Relaxed structures: Pnma SrHfO3(101) on Pnma LaAsTe(001)

1 cell of SrHfO3(101) on 2 of LaAsTe(001), with [010] along [100]; the film is strained by +2.5% and −3.0% in the plane and +0.1% along its normal. The learned potential PET-MAD placed the film on the substrate, for up to three pairs of terminations. DFT then relaxed up to 6 Å on each side of the interface, with the rest of the substrate held and the rest of the film rigid, and the same atoms of each slab alone.

The interface (20 As, 20 Hf, 20 La, 60 O, 20 Sr and 20 Te atoms), relaxed in r2SCAN+rVV10:
160
Lattice="0 7.8981 0 -8.3667 0 0 0 0 60.48" pbc="T T F"
Te -7.319 3.256 7.81
Te -3.135 3.256 7.81
La -5.221 5.448 8.398
La -1.038 5.448 8.398
As -5.231 0.599 9.032
As -1.048 0.599 9.032
As -7.319 7.234 9.944
As -3.136 7.234 9.944
La -7.321 2.127 11.094
La -3.137 2.127 11.094
Te -5.228 4.531 11.341
Te -1.045 4.531 11.341
Te -5.229 0.729 13.211
Te -1.046 0.729 13.211
La -7.321 6.134 13.158
La -3.138 6.134 13.158
As -7.321 3.251 14.373
As -3.138 3.251 14.373
As -5.229 4.647 15.172
As -1.046 4.647 15.172
Te -7.321 7.169 16.334
Te -3.138 7.169 16.334
La -5.229 1.764 16.387
La -1.046 1.764 16.387
La -5.229 5.713 18.338
La -1.046 5.713 18.338
Te -7.321 3.22 18.391
Te -3.138 3.22 18.391
As -5.229 0.698 19.553
As -1.046 0.698 19.553
As -7.321 7.2 20.352
As -3.138 7.2 20.352
Te -5.229 4.678 21.514
Te -1.046 4.678 21.514
La -7.321 2.185 21.567
La -3.138 2.185 21.567
La -7.321 6.134 23.518
La -3.138 6.134 23.518
Te -5.229 0.729 23.571
Te -1.046 0.729 23.571
As -7.321 3.251 24.733
As -3.138 3.251 24.733
As -5.229 4.647 25.532
As -1.046 4.647 25.532
La -5.229 1.764 26.747
La -1.046 1.764 26.747
Te -7.321 7.169 26.694
Te -3.138 7.169 26.694
La -5.227 5.698 28.664
La -1.046 5.701 28.656
Te -7.319 3.184 28.764
Te -3.137 3.172 28.779
As -5.22 0.682 29.923
As -1.05 0.684 29.922
As -3.132 7.162 30.746
As -7.322 7.173 30.76
Te -5.214 4.645 31.723
Te -1.048 4.641 31.7
La -7.309 2.093 31.994
La -3.143 2.038 32.068
O -5.306 1.64 33.575
O -0.96 1.644 33.584
Hf -1.056 3.679 34.325
Hf -1.05 7.557 34.317
O -3.13 3.34 34.381
Hf -5.214 3.671 34.361
Hf -5.216 7.575 34.36
O -3.132 7.769 34.387
O -7.312 3.508 34.48
O -7.312 7.599 34.514
O -5.163 5.619 34.939
O -1.134 5.623 34.891
O -1.069 0.036 36.274
O -5.165 0.151 36.296
Sr -7.322 1.671 36.273
Sr -3.105 1.666 36.349
O -1.079 3.353 36.337
Sr -7.358 5.611 36.266
O -5.148 3.201 36.353
Sr -3.149 5.617 36.406
O -5.501 5.628 37.955
O -7.323 0.016 38.261
O -7.322 3.332 38.275
O -1.578 1.672 38.357
Hf -1.029 3.609 38.377
Hf -5.242 3.65 38.371
O -0.732 5.632 38.365
Hf -5.243 7.595 38.37
Hf -1.025 7.65 38.37
O -3.147 3.98 38.501
O -3.148 7.275 38.451
O -4.951 1.669 38.793
Sr -7.245 1.673 40.291
Sr -3.013 1.674 40.326
O -0.839 0.037 40.415
O -0.823 3.306 40.415
O -5.457 3.992 40.415
O -5.443 7.262 40.415
Sr -7.403 5.623 40.541
Sr -3.268 5.622 40.505
O -1.287 5.622 42.043
O -5.62 1.676 42.178
O -3.145 3.36 42.243
O -3.147 7.883 42.253
Hf -5.239 3.648 42.457
Hf -1.056 3.648 42.457
Hf -5.239 7.597 42.457
Hf -1.056 7.597 42.456
O -7.331 3.929 42.673
O -4.856 5.62 42.734
O -7.33 7.304 42.66
O -0.821 1.674 42.868
Sr -7.209 1.674 44.41
Sr -3.074 1.673 44.375
O -5.035 0.037 44.498
O -5.019 3.306 44.499
O -1.286 3.992 44.499
O -1.273 7.262 44.499
Sr -7.465 5.622 44.589
Sr -3.233 5.623 44.624
O -5.483 5.622 46.127
O -1.45 1.676 46.261
O -7.341 3.36 46.326
O -7.343 7.883 46.336
Hf -5.252 3.648 46.541
Hf -1.068 3.648 46.54
Hf -5.252 7.597 46.54
Hf -1.069 7.597 46.541
O -3.159 7.304 46.743
O -3.161 3.929 46.756
O -0.685 5.62 46.818
O -5.017 1.674 46.951
Sr -7.273 1.674 48.456
Sr -3.049 1.677 48.48
O -0.875 0.034 48.581
O -0.87 3.314 48.581
O -5.465 3.982 48.569
Sr -3.282 5.622 48.641
O -5.46 7.262 48.57
Sr -7.421 5.623 48.691
O -1.364 5.623 50.275
O -5.669 1.674 50.354
O -3.158 0.059 50.469
O -3.157 3.288 50.466
Hf -1.084 3.621 50.661
Hf -5.258 3.67 50.655
Hf -5.258 7.576 50.656
Hf -1.085 7.626 50.66
O -7.345 3.997 50.814
O -4.742 5.623 50.817
O -7.345 7.247 50.81
O -0.706 1.674 51.058
Sr -7.044 1.675 52.473
Sr -3.209 1.673 52.479
Sr -7.702 5.623 52.619
Sr -3.08 5.624 52.577
O -5.131 0.011 52.655
O -5.13 3.338 52.656
O -1.258 3.999 52.668
O -1.258 7.25 52.667

The strained slab of Pnma SrHfO3(101) alone (20 Hf, 60 O and 20 Sr atoms), relaxed in r2SCAN+rVV10:
100
Lattice="0 7.8981 0 -8.3667 0 0 0 0 32" pbc="T T F"
O -0.998 5.624 6.542
O -5.245 1.676 6.573
Hf -5.233 3.577 7.209
Hf -1.054 3.734 7.194
Hf -1.053 7.515 7.194
Hf -5.233 7.673 7.208
O -1.039 1.675 7.298
O -3.134 3.662 7.281
O -5.239 5.625 7.339
O -3.134 7.587 7.284
O -7.319 3.655 7.396
O -7.319 7.594 7.393
Sr -7.388 1.675 9.043
Sr -3.067 1.676 8.961
O -5.135 0.149 9.134
O -5.131 3.205 9.135
O -1.116 4.085 9.131
Sr -7.31 5.624 9.054
Sr -3.245 5.625 9.056
O -1.113 7.164 9.129
O -5.357 5.625 10.674
O -1.287 1.675 10.755
O -7.312 3.425 11.021
O -7.312 7.824 11.027
Hf -5.237 3.646 11.176
Hf -1.033 3.669 11.18
Hf -5.236 7.605 11.175
Hf -1.035 7.579 11.178
O -3.131 3.854 11.341
O -3.132 7.394 11.331
O -5.019 1.677 11.628
O -0.773 5.624 11.564
Sr -7.245 1.675 13.077
Sr -3.013 1.676 13.112
O -0.839 0.039 13.2
O -0.823 3.308 13.201
O -5.457 3.994 13.201
O -5.443 7.264 13.201
Sr -7.403 5.625 13.326
Sr -3.269 5.624 13.291
O -1.287 5.625 14.829
O -5.62 1.678 14.963
O -3.145 3.362 15.028
O -3.147 7.885 15.038
Hf -5.239 3.65 15.242
Hf -1.056 3.651 15.243
Hf -5.239 7.599 15.243
Hf -1.056 7.599 15.242
O -7.33 7.306 15.445
O -7.332 3.932 15.458
O -4.856 5.622 15.52
O -0.821 1.676 15.653
Sr -7.209 1.676 17.195
Sr -3.074 1.675 17.16
O -5.035 0.039 17.284
O -5.019 3.308 17.284
O -1.286 3.994 17.284
O -1.273 7.264 17.284
Sr -7.465 5.624 17.375
Sr -3.233 5.625 17.41
O -5.483 5.625 18.913
O -1.45 1.678 19.047
O -7.341 3.362 19.112
O -7.343 7.885 19.122
Hf -1.068 3.65 19.326
Hf -5.252 3.651 19.326
Hf -5.252 7.599 19.326
Hf -1.069 7.599 19.326
O -3.161 3.932 19.542
O -3.16 7.306 19.529
O -0.685 5.622 19.604
O -5.017 1.676 19.737
Sr -7.273 1.676 21.241
Sr -3.049 1.679 21.266
O -0.875 0.036 21.366
O -0.87 3.316 21.367
O -5.466 3.984 21.355
Sr -3.282 5.624 21.427
O -5.46 7.264 21.355
Sr -7.421 5.625 21.476
O -5.67 1.676 23.14
O -1.364 5.625 23.06
O -3.158 0.061 23.255
O -3.158 3.29 23.251
Hf -1.084 3.623 23.446
Hf -5.258 3.672 23.441
Hf -5.258 7.578 23.441
Hf -1.085 7.628 23.446
O -7.345 3.999 23.6
O -4.742 5.625 23.602
O -7.345 7.249 23.595
O -0.706 1.676 23.843
Sr -7.044 1.678 25.258
Sr -3.209 1.675 25.265
O -5.132 0.013 25.441
O -5.13 3.34 25.441
Sr -7.702 5.625 25.404
Sr -3.08 5.626 25.363
O -1.258 4.001 25.453
O -1.259 7.252 25.453

The interface (20 As, 20 Hf, 20 La, 60 O, 20 Sr and 20 Te atoms), relaxed in r2SCAN+rVV10:
160
Lattice="0 7.8981 0 -8.3667 0 0 0 0 60.48" pbc="T T F"
Te -7.319 3.256 7.54
Te -3.135 3.256 7.54
La -5.221 5.448 8.127
La -1.038 5.448 8.127
As -5.231 0.599 8.762
As -1.048 0.599 8.762
As -7.319 7.234 9.674
As -3.136 7.234 9.674
La -7.321 2.127 10.824
La -3.137 2.127 10.824
Te -5.228 4.531 11.07
Te -1.045 4.531 11.07
Te -5.229 0.729 12.941
Te -1.046 0.729 12.941
La -7.321 6.134 12.887
La -3.138 6.134 12.887
As -7.321 3.251 14.103
As -3.138 3.251 14.103
As -5.229 4.647 14.902
As -1.046 4.647 14.902
La -5.229 1.764 16.117
La -1.046 1.764 16.117
Te -7.321 7.169 16.063
Te -3.138 7.169 16.063
Te -7.321 3.22 18.121
Te -3.138 3.22 18.121
La -5.229 5.713 18.067
La -1.046 5.713 18.067
As -5.229 0.698 19.283
As -1.046 0.698 19.283
As -7.321 7.2 20.082
As -3.138 7.2 20.082
Te -5.229 4.678 21.244
Te -1.046 4.678 21.244
La -7.321 2.185 21.297
La -3.138 2.185 21.297
La -7.321 6.134 23.247
La -3.138 6.134 23.247
Te -5.229 0.729 23.301
Te -1.046 0.729 23.301
As -7.321 3.251 24.463
As -3.138 3.251 24.463
As -5.229 4.647 25.262
As -1.046 4.647 25.262
Te -7.321 7.169 26.424
Te -3.138 7.169 26.424
La -5.229 1.764 26.477
La -1.046 1.764 26.477
Te -7.314 3.243 28.397
Te -3.145 3.219 28.401
La -5.225 5.702 28.43
La -1.049 5.694 28.401
As -5.232 0.629 29.783
As -1.032 0.616 29.763
As -7.313 7.126 30.625
As -3.134 7.079 30.583
Te -1.106 4.604 31.41
Te -5.154 4.65 31.518
La -3.11 2.158 31.603
La -7.332 2.278 31.571
Sr -0.778 7.262 33.648
O -3.043 1.53 33.832
Sr -4.798 7.368 33.841
O -7.477 2.029 33.865
O -7.563 5.394 34.208
O -2.786 6.09 34.233
Sr -5.466 3.751 34.484
Sr -1.06 3.796 34.466
O -5.27 1.418 35.798
O -3.392 3.702 35.763
O -7.885 7.647 35.811
O -5.236 5.945 35.905
Hf -3.152 1.705 36.048
Hf -7.348 1.652 36.06
Hf -7.346 5.721 36.148
O -1.091 2.009 36.243
Hf -3.103 5.7 36.158
O -7.065 3.667 36.392
O -1.059 5.383 36.493
O -2.995 7.679 36.614
O -7.144 1.373 38.107
O -3.383 2.059 38.12
Sr -0.956 7.642 38.076
Sr -5.147 7.661 38.054
O -3.402 5.316 38.198
O -7.075 6.06 38.192
Sr -5.333 3.709 38.285
Sr -1.209 3.655 38.267
O -7.577 3.695 39.781
O -3.543 7.646 39.916
O -1.068 1.433 39.981
O -1.07 5.956 39.991
Hf -7.346 1.721 40.195
Hf -3.162 1.72 40.195
Hf -7.346 5.67 40.194
Hf -3.162 5.67 40.195
O -5.255 2.002 40.411
O -5.253 5.377 40.398
O -2.779 3.693 40.472
O -7.111 7.644 40.606
Sr -5.132 7.645 42.148
Sr -0.997 7.644 42.113
O -2.942 1.379 42.237
O -7.576 2.065 42.237
O -7.563 5.334 42.237
O -2.958 6.008 42.236
Sr -5.388 3.694 42.327
Sr -1.156 3.696 42.362
O -3.406 3.695 43.865
O -7.739 7.646 43.999
O -5.264 1.433 44.064
O -5.266 5.956 44.074
Hf -7.358 1.72 44.278
Hf -3.175 1.721 44.279
Hf -7.359 5.67 44.279
Hf -3.175 5.67 44.278
O -1.084 2.002 44.494
O -1.083 5.377 44.481
O -6.975 3.693 44.556
O -2.94 7.644 44.689
Sr -5.194 7.644 46.196
Sr -0.961 7.645 46.231
O -7.139 1.379 46.32
O -3.405 2.065 46.32
O -3.392 5.334 46.32
O -7.154 6.008 46.32
Sr -5.352 3.696 46.446
Sr -1.217 3.694 46.411
O -7.602 3.695 47.949
O -1.093 1.433 48.148
O -3.569 7.646 48.083
O -1.096 5.956 48.158
Hf -7.354 1.718 48.35
Hf -3.189 1.706 48.347
Hf -3.189 5.687 48.348
Hf -7.357 5.672 48.351
O -5.279 2.001 48.502
O -5.281 5.391 48.494
O -2.869 3.697 48.743
O -7.183 7.644 48.858
O -3.083 1.325 50.397
O -7.482 2.147 50.385
O -7.479 5.242 50.387
O -3.089 6.069 50.398
Sr -5.216 3.697 50.492
Sr -5.254 7.645 50.471
Sr -0.974 7.646 50.474
Sr -1.16 3.695 50.593
O -5.267 1.717 52.118
O -5.267 5.676 52.121
O -7.343 7.645 52.206
Hf -3.17 1.642 52.341
O -1.086 1.704 52.264
Hf -7.358 1.79 52.317
O -3.183 3.696 52.27
Hf -7.359 5.602 52.318
O -1.086 5.688 52.262
Hf -3.171 5.752 52.341
O -7.331 3.696 52.933
O -3.238 7.646 52.973

The strained slab of Pnma SrHfO3(101) alone (20 Hf, 60 O and 20 Sr atoms), relaxed in r2SCAN+rVV10:
100
Lattice="0 7.8981 0 -8.3667 0 0 0 0 32" pbc="T T F"
O -3.002 1.379 6.541
O -3.001 6.013 6.541
O -7.476 2.033 6.56
O -7.471 5.356 6.559
Sr -4.925 7.643 6.602
Sr -1.048 3.695 6.745
Sr -1.172 7.647 6.656
Sr -5.564 3.693 6.753
O -3.532 3.696 8.165
O -5.263 1.372 8.412
O -5.262 6.018 8.415
O -7.855 7.644 8.391
Hf -7.358 1.702 8.564
Hf -3.167 1.746 8.554
Hf -3.165 5.645 8.554
Hf -7.357 5.688 8.563
O -1.086 2.081 8.739
O -1.085 5.308 8.737
O -6.943 3.695 8.865
O -2.858 7.645 8.916
Sr -5.192 7.644 10.532
O -7.149 1.382 10.64
O -3.365 2.052 10.63
O -3.358 5.339 10.63
O -7.155 6.011 10.639
Sr -0.962 7.643 10.579
Sr -1.195 3.695 10.741
Sr -5.33 3.696 10.763
O -7.586 3.695 12.262
O -3.552 7.647 12.396
O -1.077 1.433 12.461
O -1.079 5.956 12.471
Hf -7.355 1.721 12.675
Hf -3.171 1.72 12.675
Hf -7.355 5.67 12.675
Hf -3.171 5.67 12.676
O -5.263 2.002 12.891
O -5.262 5.377 12.878
O -2.788 3.693 12.953
O -7.12 7.645 13.086
Sr -5.141 7.645 14.628
Sr -1.006 7.644 14.593
O -2.951 1.379 14.717
O -7.585 2.065 14.717
O -7.571 5.335 14.717
O -2.967 6.008 14.717
Sr -5.397 3.694 14.807
Sr -1.165 3.696 14.843
O -3.415 3.695 16.345
O -5.273 1.433 16.545
O -7.748 7.647 16.48
O -5.275 5.956 16.555
Hf -7.367 1.72 16.759
Hf -3.184 1.721 16.759
Hf -7.368 5.67 16.759
Hf -3.184 5.67 16.758
O -1.093 2.002 16.975
O -6.984 3.693 17.036
O -1.091 5.377 16.962
O -2.949 7.645 17.17
Sr -5.202 7.644 18.677
Sr -0.97 7.645 18.712
O -7.148 1.379 18.801
O -3.414 2.065 18.801
O -3.401 5.335 18.801
O -7.163 6.008 18.8
Sr -5.361 3.696 18.926
Sr -1.226 3.694 18.891
O -7.611 3.695 20.429
O -1.102 1.433 20.628
O -1.105 5.956 20.638
O -3.578 7.647 20.564
Hf -7.363 1.718 20.83
Hf -3.198 1.707 20.828
Hf -7.366 5.673 20.831
Hf -3.198 5.688 20.828
O -5.288 2.002 20.982
O -5.29 5.391 20.974
O -2.878 3.697 21.223
O -7.192 7.645 21.339
O -3.092 1.326 22.878
O -7.491 2.148 22.866
O -7.488 5.243 22.867
O -3.097 6.069 22.878
Sr -5.225 3.698 22.972
Sr -5.263 7.646 22.951
Sr -0.983 7.646 22.955
Sr -1.169 3.696 23.074
O -5.276 1.717 24.598
O -5.276 5.676 24.602
O -1.095 1.704 24.745
O -1.095 5.689 24.742
O -7.352 7.645 24.687
Hf -3.179 1.642 24.821
Hf -7.367 1.79 24.798
O -3.192 3.697 24.75
Hf -7.368 5.603 24.798
Hf -3.18 5.752 24.822
O -7.34 3.696 25.414
O -3.247 7.646 25.454
